Computed properties of Sr2MgO2I2 (C2/m)

Sr2MgO2I2 was built from Sr2ZnO2I2 (C2/m; itself a constructed crystal) by replacing Zn by Mg.

Structure relaxed by PBEsol in the program VASP. Also run on that structure: the hybrid HSE06 (Quantum ESPRESSO). Relaxed separately: the machine-learned potential MACE-MPA-0 and r2SCAN (VASP).

Computing times, on virtual CPUs of a shared Intel Xeon server
Method | k-points | One run
PBEsol (VASP) | 6×6×4 | not given
r2SCAN (VASP) | 6×6×4 | not given
r2SCAN-L (VASP) | 6×6×4 | not given
HSE06 (Quantum ESPRESSO) | 4×4×2 | 25 min on 16 CPUs
RS-DDH (VASP) | 4×4×2 | not given
MACE-MPA-0 | n/a | under 1 s on 1 CPU
One run is the wall time to compute the 7-atom cell from scratch, at fixed geometry with those k-points, plus any analysis of its bands, orbitals and charges, which differs between methods. One run of RS-DDH (VASP) leaves out the run for its permittivity.

Spin-orbit coupling is left out of the properties listed below, though the crystal holds I. The formation energy's elemental references include the I2 molecule.

data_Sr2MgO2I2
_symmetry_space_group_name_H-M 'C2/m'
_symmetry_Int_Tables_number 12
_cell_length_a 12.106
_cell_length_b 4.087
_cell_length_c 8.114
_cell_angle_alpha 90
_cell_angle_beta 122.55
_cell_angle_gamma 90
loop_
_atom_site_label
_atom_site_fract_x
_atom_site_fract_y
_atom_site_fract_z
O1 0.1768 0 0.0646
Mg1 0 0 0
Sr1 0.2037 0 0.7905
I1 0.5706 0 0.3392

Sr has 3 O at 2.41 to 2.42 Å; Mg has 4 I at 3.15 and 2 O at 1.91 Å.

Property | Method and value
Band gap (eV) | PBEsol gives 3.35, HSE06 gives 4.76, r2SCAN gives 4.07
Formation energy (eV/atom) | PBEsol gives −2.335, MACE-MPA-0 gives −2.316
Volume per atom (Å³) | PBEsol gives 24.17, MACE-MPA-0 gives 26.08, r2SCAN gives 25.07
Mean static permittivity | PBEsol gives 11.9
Bulk modulus (GPa) | PBEsol gives 35, r2SCAN gives 33
Harmonic-mean electron mass (m_e) | PBEsol gives 0.287

In PBEsol the gap is nearly direct; the valence edge is mainly O p and I p.

At 0 K, PBEsol finds no imaginary vibration at the zone centre, though MACE-MPA-0 finds it unstable against strain.